Relaxed structures: amorphous SiO2/HfO2 with an oxide layer of 50% W and 50% Yb

Each slab has the added oxide between SiO2 below and HfO2 above. Learned potentials melted, quenched and relaxed it. DFT then relaxed only its middle, for up to 12 steps.

A slab (Hf24O114Si24W4Yb4), relaxed in r2SCAN:
170
Lattice="10.5 0 0 0 10.5 0 0 0 30" pbc="T T F"
O 8.244 7.063 5.145
O 8.393 4.509 5.155
O 7.973 9.884 5.229
O 0.347 5.81 5.366
O 7.394 2.097 5.497
O 5.726 4.216 5.63
O 3.001 4.612 5.659
Si 9.213 5.822 5.681
O 9.852 1.128 5.833
Si 7.237 3.66 5.934
Si 8.248 0.815 6.006
Si 8.273 8.459 5.986
O 0.649 3.451 6.077
Si 1.443 4.853 6.169
O 4.195 2.248 6.266
Si 4.308 3.884 6.353
O 9.821 8.393 6.423
Si 0.405 1.994 6.713
O 1.873 1.411 6.964
O 1.326 9.439 7.233
O 9.158 5.789 7.308
Si 3.43 1.327 7.354
O 7.431 8.527 7.402
O 7.485 3.846 7.546
O 3.8 10.243 7.458
O 7.784 0.582 7.559
O 1.698 5.361 7.7
Si 0.031 8.687 7.826
O 4.382 4.26 7.957
O 3.086 7.684 8.02
O 10.147 2.132 8.109
Si 2.68 9.255 8.081
Si 8.338 4.94 8.404
Si 7.905 9.722 8.44
Si 1.965 6.646 8.639
O 0.535 7.417 8.696
O 3.798 1.893 8.826
O 9.495 9.501 8.77
Si 4.095 3.404 9.319
O 9.299 4.074 9.39
O 7.538 5.833 9.51
O 2.275 9.88 9.522
Si 9.764 2.556 9.602
O 7.112 9.589 9.809
O 2.494 6.45 10.155
O 5.373 3.598 10.257
O 2.804 3.665 10.274
O 8.661 1.628 10.385
O 0.477 2.561 10.673
Si 2.347 10.128 11.12
Si 7.662 6.015 11.152
O 9.289 8.653 11.234
Si 7.72 9.002 11.207
Si 2.001 2.659 11.275
O 2.736 1.199 11.38
O 7.072 7.537 11.432
Si 2.547 7.237 11.603
O 3.172 8.779 11.576
O 9.05 5.456 11.738
Si 5.766 3.661 11.824
O 0.887 10.057 11.83
Si 7.984 1.398 11.857
O 6.721 2.369 12.004
O 6.546 5.112 12.01
O 0.977 7.443 12.002
Si 0.049 8.732 12.217
O 7.576 10.344 12.151
O 1.688 3.408 12.679
O 3.278 6.336 12.683
Yb 10.054 4.075 12.908
O 4.654 3.71 12.951
O 9.011 1.94 13.059
O 10.057 8.849 13.766
Yb 3.073 4.704 13.862
O 8.092 7.003 13.952
O 3.921 10.139 13.991
O 0.77 5.476 14.059
O 5.333 7.591 14.204
O 7.85 3.924 14.378
Yb 6.507 5.693 14.39
Si 9.13 7.92 14.691
O 6.803 1.088 14.76
W 8.188 2.13 14.919
W 4.505 8.911 15.049
O 10.221 3.535 15.27
O 4.594 5.165 15.461
O 10.06 6.946 15.704
O 9.207 0.961 15.849
O 1.712 1.778 15.787
W 0.356 5.127 15.828
O 8.45 8.729 15.968
O 3.27 8.417 16.3
O 2.075 5.04 16.399
O 5.624 9.563 16.395
O 7.27 5.923 16.506
O 7.563 2.626 16.746
Yb 7.585 10.437 16.989
O 3.646 2.855 17.332
O 9.65 5.166 17.303
W 2.095 1.813 17.445
Hf 4.154 5.204 17.361
Hf 8.743 7.232 17.436
Hf 7.67 4.35 17.639
O 2.902 0.134 17.957
O 0.466 0.646 18.014
Hf 4.389 9.127 18.107
O 4.696 7 18.155
O 10.379 7.995 18.214
O 5.71 4.137 18.286
O 0.989 3.04 18.377
O 7.476 8.561 18.426
O 5.606 0.478 18.496
Hf 1.097 9.351 18.758
Hf 4.92 2.369 19.001
O 3.029 5.176 19.11
O 8.02 6.01 19.108
O 8.322 0.598 19.152
O 8.675 3.376 19.265
O 2.761 8.387 19.285
Hf 9.995 1.775 19.36
O 3.243 2.485 19.909
O 5.252 8.862 19.956
Hf 6.853 7.45 20.072
Hf 6.759 0.066 20.237
Hf 3.682 6.837 20.242
O 0.333 9.916 20.415
Hf 2.001 3.987 20.452
O 6.009 1.962 20.601
O 0.137 5.124 20.617
O 5.479 6.088 20.645
Hf 8.766 4.796 20.684
O 0.682 2.292 20.825
O 7.303 8.918 21.341
O 2.392 5.883 21.371
O 7.687 6.279 21.717
O 9.871 7.501 22.001
O 9.221 3.447 22.122
O 4.158 3.899 22.268
Hf 0.083 9.43 22.342
O 4.176 0.52 22.428
O 6.789 0.518 22.377
O 9.496 0.622 22.405
O 6.686 3.965 22.387
O 4.226 7.369 22.392
O 1.404 3.992 22.611
Hf 0.735 5.989 22.593
Hf 5.666 2.246 22.763
Hf 5.772 5.78 22.794
O 1.476 0.334 22.935
Hf 0.334 2.191 22.87
O 1.498 7.937 23.141
Hf 5.573 9.459 23.106
Hf 8.347 7.201 23.465
O 6.371 7.728 23.595
Hf 8.258 3.893 23.789
O 9.651 5.625 23.801
Hf 8.126 0.58 23.942
Hf 2.952 3.995 23.913
O 9.086 9.101 23.904
Hf 3.051 0.716 24.074
Hf 3.192 7.342 24.05
O 4.299 2.316 24.304
O 7.02 2.332 24.272
O 4.377 5.608 24.312
O 7.221 5.567 24.291
O 9.495 2.249 24.423
O 1.922 5.751 24.355
O 1.821 2.325 24.476
O 3.753 9.297 24.499
O 6.51 10.136 24.681

A slab (Hf24O114Si24W4Yb4), relaxed in r2SCAN:
170
Lattice="10.5 0 0 0 10.5 0 0 0 30" pbc="T T F"
O 4.413 2.258 5.264
O 3.94 5.146 5.314
O 2.058 3.404 5.453
O 4.41 7.723 5.569
O 2.868 0.084 5.725
O 1.858 6.798 5.724
O 5.436 10.142 5.656
Si 3.628 3.621 5.798
O 9.622 7.086 5.772
O 7.02 7.79 5.93
Si 4.308 0.776 6.013
O 0.536 1.276 5.962
Si 3.434 6.524 6.05
O 0.703 9.109 6.143
Si 5.616 8.594 6.219
O 10.113 3.799 6.294
Si 0.883 2.815 6.382
O 7.891 5.193 6.403
Si 0.564 7.515 6.4
Si 8.194 6.815 6.524
Si 1.424 10.497 6.462
O 8.135 2.381 7.115
Si 8.693 3.921 7.067
O 3.928 3.719 7.387
O 4.317 1.161 7.605
O 3.536 6.479 7.66
O 5.439 8.671 7.836
O 1.507 2.741 7.898
O 0.491 7.145 7.997
O 1.609 0.13 8.083
O 6.822 0.281 8.133
O 8.406 7.182 8.104
Si 4.563 2.6 8.342
Si 7.302 1.797 8.399
O 6.127 2.892 8.439
O 8.848 4.271 8.628
Si 1.221 1.483 8.886
Si 9.74 7.282 9.043
Si 6.03 9.64 8.987
Si 3.468 6.843 9.224
O 2.83 8.376 9.456
O 4.71 10.238 9.74
O 10.464 1.763 9.773
O 4.099 2.674 9.843
O 4.988 6.831 9.794
O 7.958 1.753 9.852
O 2.675 5.654 9.991
O 9.988 8.554 10.036
Si 8.584 4.857 10.116
O 6.94 8.956 10.099
O 2.389 0.895 10.198
O 9.564 6.129 10.162
Si 3.265 9.729 10.241
O 7.031 5.197 10.419
Si 9.208 2.143 10.791
Si 5.752 6.034 10.997
Si 3.32 2.093 11.112
O 9.166 3.732 11.102
Si 2.982 4.977 11.473
O 2.49 3.389 11.556
O 4.62 5.068 11.647
Si 6.871 8.699 11.72
Si 9.955 8.729 11.696
O 3.341 9.43 11.809
O 6.325 7.19 11.979
O 0.302 10.033 12.067
O 4.15 1.295 12.199
O 9.2 1.385 12.154
O 8.399 8.822 12.188
O 5.908 9.782 12.431
O 2.113 5.793 12.484
O 0.039 7.483 12.588
Si 4.39 10.263 12.803
W 10.323 0.743 13.666
W 1.197 6.758 13.899
O 2.874 7.463 14.189
O 10.381 2.411 14.286
O 4.051 10.077 14.326
O 1.303 0.017 14.409
O 3.936 3.411 14.436
O 8.994 10.481 14.546
O 0.66 5.243 14.595
O 0.754 7.851 15.382
Hf 2.66 9.11 15.421
Yb 9.801 3.926 15.902
W 4.396 3.566 16.103
O 8.958 5.999 16.135
Yb 8.386 9.098 16.072
O 5.553 4.958 16.238
O 6.976 7.629 16.412
O 5.364 2.135 16.577
O 3.886 8.369 16.871
O 7.936 3.636 16.993
O 1.863 9.979 17.043
O 0.258 2.328 17.13
O 2.898 3.658 17.132
Hf 7.289 5.643 17.209
O 7.004 10.17 17.196
O 0.581 4.936 17.3
O 9.854 9.172 17.518
Yb 10.351 6.983 17.575
Yb 7.114 1.759 17.813
Hf 5.775 8.572 17.789
Hf 0.398 0.433 18.111
W 1.244 3.617 18.426
O 5.912 6.671 18.394
Hf 2.837 8.914 18.666
O 9.057 1.057 18.842
O 8.765 5.984 18.792
O 4.579 10.011 18.779
O 1.887 1.91 18.907
O 1.492 7.335 18.919
O 2.196 4.729 19.482
O 6.04 1.658 19.639
O 10.316 3.543 19.635
O 1.584 10.117 19.602
O 5.756 4.616 19.666
O 6.361 8.552 19.904
O 3.761 7.709 20.027
Hf 5.618 6.545 20.4
Hf 9.036 5.08 20.537
Hf 5.682 10.299 20.496
Hf 2.236 6.393 20.628
Hf 2.34 1.307 20.796
Hf 8.997 1.65 20.76
O 7.944 3.338 20.816
O 3.715 2.738 20.852
Hf 5.587 3.188 20.902
O 0.345 5.754 21.218
O 3.874 0.103 21.3
O 7.518 0.393 21.287
O 0.354 1.045 21.258
O 3.979 5.624 21.323
O 7.382 5.924 21.278
O 2.162 1.807 22.882
O 5.663 1.804 22.879
O 9.163 1.804 22.88
O 2.162 7.057 22.889
O 5.661 7.055 22.884
O 9.167 7.054 22.887
O 2.164 4.531 23.082
O 5.663 4.531 23.08
O 9.166 4.529 23.079
O 2.164 9.78 23.079
O 5.665 9.779 23.076
O 9.168 9.778 23.079
Hf 0.416 0.394 23.366
Hf 3.915 0.394 23.364
Hf 7.417 0.392 23.364
Hf 0.414 5.645 23.373
Hf 3.914 5.645 23.372
Hf 7.415 5.643 23.37
Hf 2.163 3.057 24.468
Hf 5.664 3.055 24.465
Hf 9.165 3.055 24.466
Hf 2.164 8.31 24.472
Hf 5.665 8.308 24.468
Hf 9.166 8.307 24.47
O 0.412 1.762 24.838
O 3.916 1.763 24.835
O 7.414 1.763 24.833
O 0.412 7.012 24.848
O 3.92 7.014 24.844
O 7.412 7.015 24.839
O 0.414 4.203 24.895
O 3.913 4.204 24.895
O 7.414 4.204 24.893
O 0.417 9.454 24.895
O 3.914 9.456 24.892
O 7.416 9.456 24.891

A slab (Hf24O114Si24W4Yb4), relaxed in r2SCAN:
170
Lattice="10.5 0 0 0 10.5 0 0 0 30" pbc="T T F"
O 0.461 9.756 5.19
O 0.655 1.933 5.295
O 9.621 7.134 5.385
O 3.019 0.403 5.623
O 9.746 4.379 5.689
Si 1.363 0.512 5.799
Si 9.87 8.713 5.883
O 8.379 9.39 5.873
Si 10.28 2.947 6.28
Si 9.252 5.818 6.333
O 5.738 10.232 6.302
O 7.651 5.815 6.738
O 3.642 8.702 6.741
Si 4.124 10.233 6.68
O 8.962 2.128 6.818
O 4.944 6.432 6.816
Si 7.14 9.61 6.93
O 2.16 6.698 7.279
O 0.056 8.493 7.336
O 1.25 0.537 7.416
Si 6.43 6.566 7.531
Si 3.674 7.267 7.451
O 0.745 3.134 7.595
O 6.796 8.162 7.594
O 10.139 5.967 7.689
Si 0.728 7.141 7.932
O 7.773 0.113 8.044
O 4.055 0.388 8.174
Si 8.644 1.46 8.27
Si 0.999 1.764 8.452
O 4.888 3.011 8.54
Si 3.927 1.745 8.996
O 7.529 2.421 8.996
O 3.961 7.389 9.046
O 10.039 1.407 9.132
O 6.143 5.999 9.052
O 2.368 1.999 9.338
O 0.875 7.257 9.515
Si 6.125 2.814 9.625
Si 4.881 6.465 10.05
O 5.089 1.481 10.224
O 4.191 5.148 10.613
O 6.414 3.592 10.97
O 1.556 9.178 11.025
Si 1.038 7.598 11.104
O 5.287 7.439 11.306
O 6.029 9.989 11.601
Si 5.012 0.704 11.738
O 3.495 0.268 11.797
O 2.144 6.674 11.808
O 10.174 7.567 11.933
Si 2.036 10.144 12.185
O 1.085 0.909 12.419
Yb 3.24 5.093 12.449
Si 5.907 8.522 12.356
Si 6.319 3.244 12.568
O 5.403 1.905 12.714
O 2.467 3.212 12.793
O 7.287 8.059 12.92
O 10.352 3.086 13
O 7.745 2.926 13.149
Si 1.233 2.312 13.244
O 5.521 4.539 13.191
Yb 8.981 7.137 13.543
O 4.84 8.889 13.569
O 2.227 9.297 13.573
O 8.883 5.147 13.808
Si 9.067 3.573 13.873
Si 3.568 9.251 14.478
O 1.251 6.103 14.6
Si 5.528 4.983 14.802
O 3.881 5.467 14.821
O 1.385 1.814 14.86
O 6.865 0.579 14.983
O 6.425 6.283 15.082
O 3.609 0.19 15.246
O 9.255 2.921 15.317
O 5.867 3.692 15.64
O 3.466 8.044 15.577
W 2.498 6.436 15.746
O 8.867 7.905 15.768
O 10.382 10.235 15.816
Si 2.635 1.363 15.858
O 3.35 2.715 16.244
W 6.841 0.107 16.618
O 1.177 7.816 16.604
O 6.407 8.85 16.607
Yb 10.236 1.867 16.688
W 10.167 8.743 16.707
Hf 6.885 6.887 16.93
O 1.837 0.836 17.211
O 8.477 0.653 17.325
O 2.231 5.565 17.272
O 5.537 1.078 17.433
Yb 4.861 3.297 17.41
O 5.484 5.577 17.497
O 8.627 6.03 17.492
O 9.007 3.39 17.909
O 9.863 9.092 18.47
W 9.195 4.896 18.81
O 0.561 4.072 18.956
O 6.663 7.329 18.982
O 3.741 4.421 19.131
Hf 2.091 0.541 19.24
O 0.095 1.367 19.16
O 3.736 1.854 19.162
O 3.714 9.82 19.161
O 7.029 9.886 19.158
O 0.051 6.441 19.276
O 3.59 6.961 19.318
O 7.069 1.895 19.421
O 7.317 4.804 19.394
Hf 8.708 0.515 19.521
Hf 1.972 5.586 19.478
Hf 5.353 5.799 19.537
Hf 5.363 0.483 19.626
O 1.569 9.377 20.331
Hf 10.436 8.039 20.642
Hf 0.29 2.907 20.675
O 9.189 4.213 20.691
Hf 3.518 8.397 20.668
Hf 7.083 8.353 20.675
Hf 3.709 3.127 20.761
Hf 7.258 3.283 20.796
O 8.934 9.509 20.81
O 5.443 4.233 20.935
O 1.943 4.207 20.991
O 5.333 9.475 20.997
O 1.953 1.633 21.061
O 1.806 6.964 21.139
O 5.273 1.704 21.237
O 8.931 1.762 21.169
O 5.394 6.992 21.207
O 8.736 7.034 21.175
O 0.11 2.869 22.819
O 3.607 2.871 22.816
O 7.109 2.872 22.816
O 0.113 8.122 22.812
O 3.611 8.121 22.814
O 7.113 8.123 22.813
O 0.11 0.343 23.012
O 3.61 0.344 23.009
O 7.112 0.346 23.011
O 0.107 5.594 23.013
O 3.611 5.594 23.012
O 7.108 5.594 23.011
Hf 1.859 1.458 23.3
Hf 5.361 1.459 23.298
Hf 8.861 1.459 23.302
Hf 1.859 6.708 23.296
Hf 5.36 6.71 23.297
Hf 8.857 6.708 23.299
Hf 0.108 4.122 24.402
Hf 3.609 4.121 24.401
Hf 7.107 4.122 24.401
Hf 0.11 9.37 24.4
Hf 3.61 9.372 24.398
Hf 7.111 9.373 24.398
O 1.86 0.017 24.826
O 5.359 0.018 24.823
O 8.859 0.019 24.828
O 1.86 2.826 24.773
O 5.359 2.825 24.771
O 8.861 2.827 24.773
O 1.859 5.267 24.824
O 5.359 5.268 24.825
O 8.856 5.268 24.827
O 1.859 8.076 24.767
O 5.362 8.078 24.769
O 8.86 8.077 24.77

A slab (Hf24O114Si24W4Yb4), relaxed in r2SCAN:
170
Lattice="10.5 0 0 0 10.5 0 0 0 30" pbc="T T F"
O 3.448 8.718 5.166
O 0.634 7.739 5.321
O 6.03 9.548 5.296
O 8.596 8.468 5.655
O 4.009 0.845 5.763
O 7.993 0.663 5.928
Si 2.166 7.961 5.892
Si 4.506 9.771 5.878
O 9.42 3.087 6.046
O 9.349 5.873 6.138
O 2.666 6.396 6.118
Si 7.485 9.611 6.069
O 3.148 3.468 6.23
Si 9.773 7.464 6.211
O 10.472 0.589 6.312
Si 9.185 1.55 6.606
Si 3.411 1.947 6.825
Si 2.521 4.906 6.826
Si 9.834 4.478 6.851
O 0.948 4.583 7
O 1.863 9.152 7.007
Si 1.078 0.036 7.368
O 2.069 1.305 7.483
O 4.611 9.432 7.475
O 7.209 9.273 7.632
O 10.144 7.732 7.787
O 4.399 2.02 8.123
O 8.902 1.745 8.206
O 3.348 5.159 8.184
O 9.188 4.302 8.34
Si 5.838 8.989 8.43
O 0.243 10.16 8.708
O 5.655 7.423 8.818
Si 10.015 8.738 9.115
Si 8.959 2.944 9.394
Si 4.539 2.311 9.713
Si 3.549 5.085 9.75
O 6.004 9.826 9.751
O 8.568 9 9.937
O 7.661 3.829 9.968
O 4.602 3.899 10.031
O 5.877 1.655 10.216
O 2.116 4.647 10.246
O 0.402 7.898 10.211
O 10.372 3.27 10.295
Si 5.638 6.879 10.411
O 4.059 6.44 10.508
O 8.558 1.674 10.57
O 3.293 1.796 10.707
Si 7.188 9.367 10.761
Si 0.872 4.171 11.094
O 6.358 5.61 11.083
Si 7.122 1.597 11.249
Si 7.229 4.276 11.421
O 6.307 8.07 11.396
Si 0.175 7.166 11.616
O 0.395 5.565 11.768
O 7.132 0.041 11.892
O 9.126 7.373 12.06
Si 2.642 1.96 12.162
O 6.756 2.899 12.206
O 1.603 3.282 12.338
O 1.642 0.647 12.408
O 8.384 4.83 12.427
O 1.242 7.847 12.659
Si 8.45 6.29 13.075
O 9.55 10.192 13.22
O 3.528 2.163 13.492
O 7.051 6.759 13.724
W 0.572 0.16 13.837
Yb 5.791 8.432 14.129
Si 1.791 7.766 14.168
O 3.457 7.741 14.284
O 4.748 10.305 14.251
O 9.409 6.364 14.402
Yb 2.172 3.895 14.583
O 1.33 9.241 14.79
O 0.381 1.575 14.888
O 3.715 5.154 14.916
O 1.402 6.471 15.024
W 4.343 1.255 15.285
O 7.588 8.625 15.268
O 5.778 2.162 15.433
Si 3.766 6.625 15.523
W 8.144 6.955 15.74
O 2.794 2.268 15.833
O 7.419 5.253 15.865
O 5.313 7.002 15.884
O 1 4.173 16.404
O 9.76 7.053 16.769
O 4.149 0.355 16.899
O 2.977 6.995 16.913
Yb 1.026 2.125 17.083
Hf 1.097 6.067 17.134
Hf 5.957 5.394 17.241
O 4.61 4.025 17.35
O 9.902 0.641 17.385
O 7.467 7.198 17.527
O 7.331 10.131 17.56
W 8.579 0.249 18.539
O 7.33 4.936 18.712
O 2.296 5.32 18.731
O 0.843 7.51 18.681
O 10.485 2.67 18.839
Hf 4.002 0.301 18.919
O 2.495 1.916 18.909
O 7.927 2.039 18.919
O 10.056 5.377 18.858
Hf 9.082 7.197 18.852
O 5.033 9.031 18.916
O 4.934 5.828 19.018
O 5.086 2.051 19.064
Yb 3.453 7.471 19.124
Hf 3.767 3.778 19.156
O 9.441 9.166 19.192
Hf 8.875 3.777 19.411
O 2.464 9.601 19.428
O 7.457 7.301 20.182
O 7.478 0.101 20.323
Hf 1.095 5.626 20.431
Hf 0.834 8.881 20.367
Hf 6.427 1.964 20.498
Hf 1.054 2.233 20.458
Hf 6.29 5.556 20.492
Hf 6.223 8.927 20.495
O 2.26 3.845 20.699
O 0.19 0.354 20.814
O 4.974 3.871 20.841
O 2.193 7.249 20.824
O 4.952 0.274 20.903
O 7.501 3.732 20.886
O 10.086 7.187 20.889
O 10.196 3.81 20.987
O 5.014 7.311 20.998
O 0.871 2.045 22.569
O 6.121 2.034 22.57
O 0.874 5.533 22.564
O 6.123 5.537 22.567
O 0.873 9.036 22.568
O 6.124 9.031 22.569
O 3.596 2.034 22.763
O 8.844 2.039 22.76
O 3.598 5.534 22.76
O 8.847 5.537 22.757
O 3.598 9.033 22.76
O 8.849 9.039 22.762
Hf 9.965 7.285 23.048
Hf 4.713 0.283 23.053
Hf 9.962 0.29 23.053
Hf 4.713 3.785 23.052
Hf 9.965 3.788 23.05
Hf 4.716 7.283 23.053
Hf 2.129 5.533 24.148
Hf 2.128 2.036 24.151
Hf 7.378 2.036 24.153
Hf 7.381 5.534 24.15
Hf 2.129 9.033 24.15
Hf 7.379 9.034 24.151
O 0.835 0.291 24.522
O 6.085 0.285 24.523
O 0.836 3.791 24.526
O 6.088 3.788 24.523
O 0.837 7.285 24.52
O 6.088 7.286 24.526
O 3.275 0.282 24.576
O 8.526 0.287 24.578
O 3.278 3.784 24.576
O 8.529 3.786 24.576
O 3.278 7.283 24.576
O 8.529 7.284 24.573

A slab (Hf24O114Si24W4Yb4), relaxed in r2SCAN:
170
Lattice="10.5 0 0 0 10.5 0 0 0 30" pbc="T T F"
O 6.463 9.793 5.34
O 0.962 0.732 5.394
O 8.982 10.395 5.401
O 3.79 0.089 5.622
O 9.45 2.54 5.642
O 8.366 7.775 5.578
O 7.145 3.904 5.721
Si 7.912 9.303 5.919
Si 9.97 1.032 6.001
O 9.337 5.275 5.951
O 4.889 5.607 6.024
O 4.597 8.189 6.069
Si 5.062 9.721 6.178
Si 2.286 0.317 6.258
O 4.737 3.018 6.264
Si 8.681 3.822 6.289
Si 5.747 4.28 6.456
Si 9.066 6.73 6.633
Si 4.341 6.861 6.929
O 0.046 7.358 6.963
O 1.889 9.407 6.97
O 2.49 1.681 7.131
O 2.732 6.909 7.275
Si 3.699 2.698 7.454
Si 1.471 7.931 7.527
O 9.979 0.842 7.617
O 7.829 9.237 7.553
O 5.452 10.163 7.717
O 8.748 3.639 7.909
O 8.011 6.479 7.893
O 3.157 4.156 7.994
O 6.177 4.528 8.007
O 5.326 6.929 8.239
O 0.675 4.201 8.633
Si 6.609 5.971 8.613
Si 6.807 9.943 8.607
O 4.516 2.015 8.673
O 7.646 0.781 9.02
Si 9.282 0.762 9.082
Si 9.758 3.624 9.148
O 1.091 8.085 9.096
Si 2.179 4.219 9.284
O 9.65 9.845 9.743
O 9.838 2.129 9.793
O 6.127 9.308 9.941
O 2.48 5.559 10.126
Si 4.098 2.188 10.235
O 2.585 2.86 10.162
O 7.074 6.021 10.176
Si 10.479 8.529 10.192
O 9.249 4.558 10.36
O 9.458 7.29 10.541
O 3.509 8.782 10.841
Si 8.561 5.965 10.909
O 4.264 0.716 10.968
Si 4.914 9.61 10.984
O 4.995 3.152 11.19
O 0.854 9.07 11.433
Si 2.301 5.606 11.767
Si 2.32 8.646 11.975
O 1.06 4.693 12.087
O 8.546 1.608 12.196
O 3.708 5.142 12.405
O 2.14 7.096 12.368
O 8.536 5.586 12.469
O 5.428 9.537 12.475
Si 4.632 3.862 12.636
Yb 9.944 3.559 12.656
O 3.598 2.716 13.338
O 2.59 9.503 13.335
Yb 4.303 0.488 13.402
O 0.905 2.306 13.501
O 5.882 4.216 13.521
W 7.913 1.447 13.86
O 6.113 1.215 14.116
Si 2.22 2.61 14.293
O 8.457 3.131 14.334
Yb 7.533 5.169 14.326
O 10.335 4.831 14.649
O 8.8 0.227 14.695
O 6.906 7.202 14.878
O 4.16 7.958 15.026
O 2.772 1.203 15.067
Yb 2.066 8.6 15.337
O 2.135 3.65 15.528
O 1.946 6.473 15.601
W 0.891 5.103 16.04
W 5.589 7.6 16.005
O 7.784 4.884 16.377
O 3.36 9.807 16.677
O 0.67 9.224 16.769
W 3.153 1.047 16.934
O 5.232 6.14 17.01
O 10.212 6.075 17.007
O 5.88 9.057 17.019
O 4.599 2.112 17.053
O 9.096 2.565 17.206
Si 8.151 3.846 17.47
O 1.575 1.454 17.715
O 1.046 4.235 17.988
O 6.83 3.607 18.448
Hf 0.101 9.169 18.58
Hf 10.449 2.421 18.705
O 3.943 0.59 18.843
O 6.571 0.591 18.845
O 9.095 4.38 18.798
O 1.313 7.492 18.835
O 9.274 7.649 18.832
O 9.656 0.522 18.898
O 4.047 7.664 18.902
O 4.264 4.114 19.002
Hf 0.041 5.933 19.041
O 6.534 7.591 18.982
Hf 5.404 2.261 19.108
Hf 5.254 5.974 19.09
Hf 5.474 9.325 19.127
O 1.581 9.608 20.02
O 1.621 2.398 20.142
Hf 8.091 0.542 20.302
Hf 2.674 7.642 20.299
Hf 2.706 0.656 20.44
Hf 7.895 4.022 20.431
Hf 2.811 4.075 20.37
O 1.587 5.632 20.387
O 6.764 5.651 20.417
Hf 8.001 7.619 20.37
O 6.803 2.334 20.646
O 9.392 2.437 20.619
O 6.848 9.387 20.607
O 4.123 2.301 20.823
O 4.052 5.936 20.809
O 9.351 5.891 20.812
O 9.313 9.331 20.836
O 4.064 9.398 20.809
O 8.205 0.617 22.443
O 8.205 4.112 22.443
O 8.207 7.61 22.44
O 2.952 0.611 22.457
O 2.953 4.1 22.464
O 2.955 7.599 22.456
O 5.476 0.613 22.64
O 5.478 4.111 22.646
O 0.233 7.613 22.647
O 5.479 7.609 22.637
O 0.23 0.613 22.652
O 0.231 4.111 22.655
Hf 4.358 2.361 22.942
Hf 9.614 2.363 22.934
Hf 4.36 5.859 22.941
Hf 9.616 5.863 22.931
Hf 4.362 9.359 22.934
Hf 9.617 9.363 22.932
Hf 1.698 0.609 24.043
Hf 6.946 0.613 24.025
Hf 1.696 4.108 24.048
Hf 6.949 4.113 24.028
Hf 1.697 7.608 24.041
Hf 6.949 7.612 24.023
O 2.989 2.353 24.421
O 8.236 2.366 24.4
O 2.988 5.857 24.416
O 8.237 5.866 24.395
O 2.989 9.354 24.404
O 8.236 9.363 24.392
O 0.545 2.36 24.472
O 5.797 2.362 24.462
O 0.545 5.863 24.468
O 5.798 5.866 24.462
O 0.546 9.36 24.469
O 5.798 9.363 24.455
